Relaxed surfaces of KN6Nb2Ti3 (P-3m1)

Miller indices refer to the conventional cell with roughly a = 3.1 Å, c = 16.1 Å. A slab's termination, or an adsorbate's site, needn't be the most stable one. Unless it was free, the lattice is the bulk crystal's, which may come from another functional.

A (0001) slab (2 K, 12 N, 4 Nb and 6 Ti atoms), relaxed in r2SCAN:
24
Lattice="3.0745 0 0 0 5.3252 0 0 0 31.7174" pbc="T T F"
K 0 0.073 7.904
N 0 1.765 9.906
N 1.537 4.451 9.868
Nb 0 3.51 10.854
Nb 1.537 0.893 11.013
N 1.537 2.693 12.253
N 0 5.294 12.27
Ti 1.537 4.444 13.438
Ti 0 1.779 13.457
N 1.537 0.887 14.665
N 0 3.555 14.67
Ti 0 0.01 15.865
Ti 1.537 2.652 15.853
N 1.537 4.432 17.047
N 0 1.776 17.052
Ti 1.537 0.883 18.26
Ti 0 3.544 18.28
N 1.537 2.693 19.448
N 0 5.295 19.464
Nb 0 1.769 20.705
Nb 1.537 4.478 20.864
N 1.537 0.897 21.811
N 0 3.537 21.85
K 1.537 2.59 23.814

A (01-12) slab (5 K, 30 N, 10 Nb and 15 Ti atoms), relaxed in r2SCAN:
60
Lattice="3.0745 0 0 0 17.0123 0 0 0 30.3471" pbc="T T F"
N 1.537 2.889 7.526
Nb 0 3.808 8.234
N 1.537 5.392 8.789
K 1.537 0.926 9.323
Ti 0 6.655 9.487
N 1.537 8.05 9.81
N 0 3.156 10.094
Ti 0 9.376 10.434
N 1.537 10.792 10.671
Nb 1.537 4.507 10.855
Ti 0 12.098 11.231
N 0 5.953 11.379
N 1.537 13.546 11.438
Ti 1.537 7.288 11.835
Nb 0 15.058 12.019
N 1.537 16.399 11.979
N 0 8.743 12.323
K 0 1.617 12.393
Ti 1.537 10.166 12.757
N 1.537 3.883 12.879
N 0 11.592 13.15
Nb 0 5.159 13.455
Ti 1.537 13.053 13.56
N 1.537 6.704 13.923
N 0 14.39 14.013
Ti 0 8.132 14.335
Nb 1.537 15.949 14.265
N 1.537 9.574 14.764
N 0 0.249 14.88
K 1.537 2.5 15.174
Ti 0 11.006 15.174
N 0 4.752 15.467
N 1.537 12.439 15.583
Ti 0 13.881 16.012
Nb 1.537 6.063 16.082
N 0 7.623 16.334
N 1.537 15.309 16.424
Ti 1.537 8.96 16.787
Nb 0 16.854 16.892
N 0 10.421 17.198
N 1.537 1.117 17.468
Ti 1.537 11.847 17.59
K 0 3.384 17.954
N 0 13.27 18.024
Nb 0 6.954 18.329
N 1.537 5.614 18.368
Ti 1.537 14.725 18.512
N 1.537 8.467 18.909
N 0 16.06 18.968
Ti 0 9.915 19.116
Nb 1.537 0.494 19.492
N 1.537 11.221 19.676
Ti 0 12.637 19.913
N 0 1.844 20.253
N 1.537 13.963 20.537
Ti 0 15.358 20.86
K 1.537 4.075 21.024
N 1.537 16.621 21.558
Nb 0 1.192 22.113
N 1.537 2.112 22.821

A (01-12) slab (7 K, 42 N, 14 Nb and 21 Ti atoms), relaxed in r2SCAN:
84
Lattice="3.0745 0 0 0 17.0123 0 0 0 35.4047" pbc="T T F"
N 1.537 2.959 7.428
Nb 0 3.87 8.146
N 1.537 5.452 8.706
K 1.537 0.968 9.204
Ti 0 6.698 9.429
N 1.537 8.083 9.792
N 0 3.185 9.996
Ti 0 9.386 10.455
N 1.537 10.793 10.73
Nb 1.537 4.496 10.812
N 0 5.972 11.253
Ti 0 12.091 11.29
N 1.537 13.519 11.507
Ti 1.537 7.285 11.851
Nb 0 15.055 12.041
N 1.537 16.375 11.966
K 0 1.592 12.313
N 0 8.756 12.308
N 1.537 3.875 12.761
Ti 1.537 10.169 12.839
N 0 11.586 13.212
Nb 0 5.247 13.288
Ti 1.537 13.032 13.628
N 1.537 6.747 13.914
N 0 14.366 14.05
Ti 0 8.153 14.306
Nb 1.537 15.897 14.261
N 0 0.288 14.842
N 1.537 9.557 14.828
K 1.537 2.523 15.024
Ti 0 10.987 15.257
N 0 4.761 15.401
N 1.537 12.428 15.669
Nb 1.537 5.997 15.971
Ti 0 13.892 16.1
N 0 7.555 16.392
N 1.537 15.307 16.483
Nb 0 16.816 16.748
Ti 1.537 8.995 16.788
N 0 10.404 17.295
N 1.537 1.077 17.453
K 0 3.334 17.702
Ti 1.537 11.84 17.702
N 1.537 5.59 17.951
N 0 13.276 18.109
Ti 1.537 14.685 18.616
Nb 0 6.864 18.657
N 1.537 8.373 18.921
N 0 16.125 19.013
Ti 0 9.788 19.304
Nb 1.537 0.67 19.434
N 1.537 11.252 19.736
N 0 1.907 20.004
Ti 0 12.693 20.147
K 1.537 4.145 20.38
N 0 6.379 20.563
N 1.537 14.123 20.577
Nb 1.537 7.783 21.144
Ti 0 15.526 21.099
N 0 9.314 21.354
N 1.537 16.932 21.491
Ti 1.537 10.647 21.776
Nb 0 1.42 22.116
N 0 12.094 22.193
N 1.537 2.793 22.644
Ti 1.537 13.511 22.566
K 0 5.075 23.092
N 0 14.924 23.097
N 1.537 7.305 23.439
Nb 0 8.625 23.364
Ti 1.537 16.395 23.553
N 1.537 10.16 23.898
Ti 0 11.589 24.115
N 0 0.696 24.152
Nb 1.537 2.172 24.592
N 1.537 12.887 24.675
Ti 0 14.294 24.949
N 0 3.483 25.409
N 1.537 15.597 25.612
Ti 0 16.982 25.976
K 1.537 5.7 26.201
N 1.537 1.216 26.699
Nb 0 2.797 27.259
N 1.537 3.709 27.977
